Relaxed structures: GaSb/InAs0.9375Sb0.0625 on Al0.0625Ga0.9375Sb(110)

Each layer is strained to the substrate's lattice, and an alloy is one quasirandom cell.

Bulk GaSb, strained in its (110) plane (GaSb), relaxed in r2SCAN+rVV10:
{"group": "Imm2", "cell": {"a": 4.318, "b": 4.323, "c": 6.113}, "sites": [["Ga", "2a", 0, 0, 0.25], ["Sb", "2b", 0, 0.5, 0.5]]}

Bulk InAs0.9375Sb0.0625, strained in its (110) plane (InAs0.9375Sb0.0625), relaxed in r2SCAN+rVV10:
{"group": "Pmm2", "cell": {"a": 8.645, "b": 8.65, "c": 12.226}, "sites": [["As", "1a", 0, 0, 0.625], ["As", "1b", 0, 0.5, 0.1249], ["As", "1b", 0, 0.5, 0.6251], ["As", "1c", 0.5, 0, 0.1252], ["As", "1c", 0.5, 0, 0.6249], ["As", "1d", 0.5, 0.5, 0.125], ["As", "1d", 0.5, 0.5, 0.625], ["As", "4i", 0.2517, 0.2523, 0.8728], ["As", "4i", 0.2523, 0.2517, 0.3773], ["In", "2e", 0.25, 0, 0.5003], ["In", "2e", 0.2602, 0, 0.9933], ["In", "2f", 0.2505, 0.5, 0.0001], ["In", "2f", 0.2515, 0.5, 0.502], ["In", "2g", 0, 0.2499, 0.7497], ["In", "2g", 0, 0.2602, 0.2566], ["In", "2h", 0.5, 0.2504, 0.2498], ["In", "2h", 0.5, 0.2514, 0.7479], ["Sb", "1a", 0, 0, 0.125]]}

A superlattice of the two layers (30 As, 32 Ga, 32 In and 34 Sb atoms), relaxed in r2SCAN:
128
Lattice="8.6451 0 0 0 12.226 0 0 0 34.5715" pbc="T T T"
Ga 0.002 0.112 1.023
Ga 4.321 0.112 1.023
Ga 0.008 6.209 1.049
Ga 4.315 6.209 1.049
Sb 6.484 4.696 1.107
Sb 2.161 10.813 1.103
Sb 6.484 10.813 1.135
Sb 2.161 4.694 1.152
Sb 4.327 1.634 3.208
Sb 8.641 1.634 3.208
Sb 4.327 7.764 3.207
Sb 8.641 7.764 3.207
Ga 2.161 3.15 3.283
Ga 6.484 3.169 3.259
Ga 2.161 9.286 3.259
Ga 6.484 9.299 3.289
Ga -0.001 0.11 5.377
Ga 4.323 0.11 5.377
Sb 2.161 4.698 5.42
Sb 6.484 4.699 5.413
Ga 0 6.227 5.368
Ga 4.322 6.227 5.368
Sb 2.161 10.811 5.416
Sb 6.484 10.813 5.44
Sb 0.001 1.641 7.541
Sb 4.321 1.641 7.541
Sb 0.001 7.749 7.54
Sb 4.322 7.749 7.54
Ga 2.161 3.17 7.577
Ga 6.484 3.169 7.573
Ga 2.161 9.279 7.574
Ga 6.484 9.274 7.585
Ga 0.001 0.111 9.7
Ga 4.322 0.111 9.7
Sb 2.161 4.696 9.735
Sb 6.484 4.695 9.735
Ga 0 6.221 9.7
Ga 4.322 6.221 9.7
Sb 2.161 10.808 9.735
Sb 6.484 10.809 9.734
Sb 0.001 1.643 11.858
Sb 4.321 1.643 11.858
Ga 2.161 3.172 11.9
Ga 6.484 3.171 11.905
Sb 0.001 7.751 11.857
Sb 4.322 7.751 11.857
Ga 2.161 9.281 11.904
Ga 6.484 9.277 11.891
Ga 0 0.112 14.008
Ga 4.322 0.112 14.008
Ga 0.001 6.225 14.013
Ga 4.322 6.225 14.013
Sb 6.484 10.814 14.044
Sb 2.161 4.695 14.067
Sb 6.484 4.696 14.076
Sb 2.161 10.81 14.072
Sb 4.327 1.628 16.168
Sb 8.641 1.628 16.168
Ga 2.161 3.145 16.228
Sb 4.326 7.758 16.162
Sb 8.641 7.758 16.162
Ga 2.161 9.278 16.25
Ga 6.484 9.289 16.21
Ga 6.484 3.159 16.251
As 2.161 4.478 18.285
As 6.484 4.476 18.326
As 2.161 10.592 18.332
As 6.484 10.591 18.287
In 0.007 5.996 18.359
In 4.316 5.996 18.359
In 0.001 12.121 18.392
In 4.321 12.121 18.392
In 6.484 8.956 20.361
As 0.019 1.449 20.524
As 4.303 1.449 20.524
In 6.484 2.945 20.496
In 2.161 2.983 20.461
As 0.023 7.491 20.521
As 4.3 7.491 20.521
In 2.161 9.052 20.489
Sb 6.484 10.576 22.622
As 2.161 4.472 22.655
As 6.484 4.47 22.663
In -0.001 5.995 22.699
In 4.323 5.995 22.699
As 2.161 10.581 22.659
In 0.087 12.193 22.698
In 4.236 12.193 22.698
In 6.484 2.947 24.825
In 2.161 2.968 24.833
In 2.161 9.059 24.827
As 0.013 1.441 24.875
As 4.309 1.441 24.875
As 0.018 7.504 24.868
As 4.304 7.504 24.868
In 6.484 8.984 24.894
As 2.161 4.472 26.986
As 6.484 4.472 26.987
In 0.012 5.978 27.017
In 4.31 5.978 27.017
As 2.161 10.585 26.986
As 6.484 10.584 26.982
In 0.003 12.111 27.018
In 4.319 12.111 27.018
In 6.484 2.945 29.142
In 2.161 2.964 29.132
In 6.484 8.979 29.062
In 2.161 9.056 29.138
As 0.013 1.437 29.165
As 4.309 1.438 29.165
As 0.018 7.501 29.169
As 4.304 7.501 29.169
As 2.161 4.474 31.302
As 6.484 4.472 31.297
As 2.161 10.583 31.298
Sb 6.484 10.577 31.325
In -0.001 5.994 31.351
In 4.323 5.994 31.351
In 0.087 12.192 31.356
In 4.236 12.192 31.356
As 0.019 1.461 33.536
As 4.304 1.461 33.536
In 2.161 3.002 33.49
In 6.484 2.961 33.457
As 0.024 7.504 33.538
As 4.299 7.504 33.538
In 2.161 9.073 33.462
In 6.484 8.975 33.585
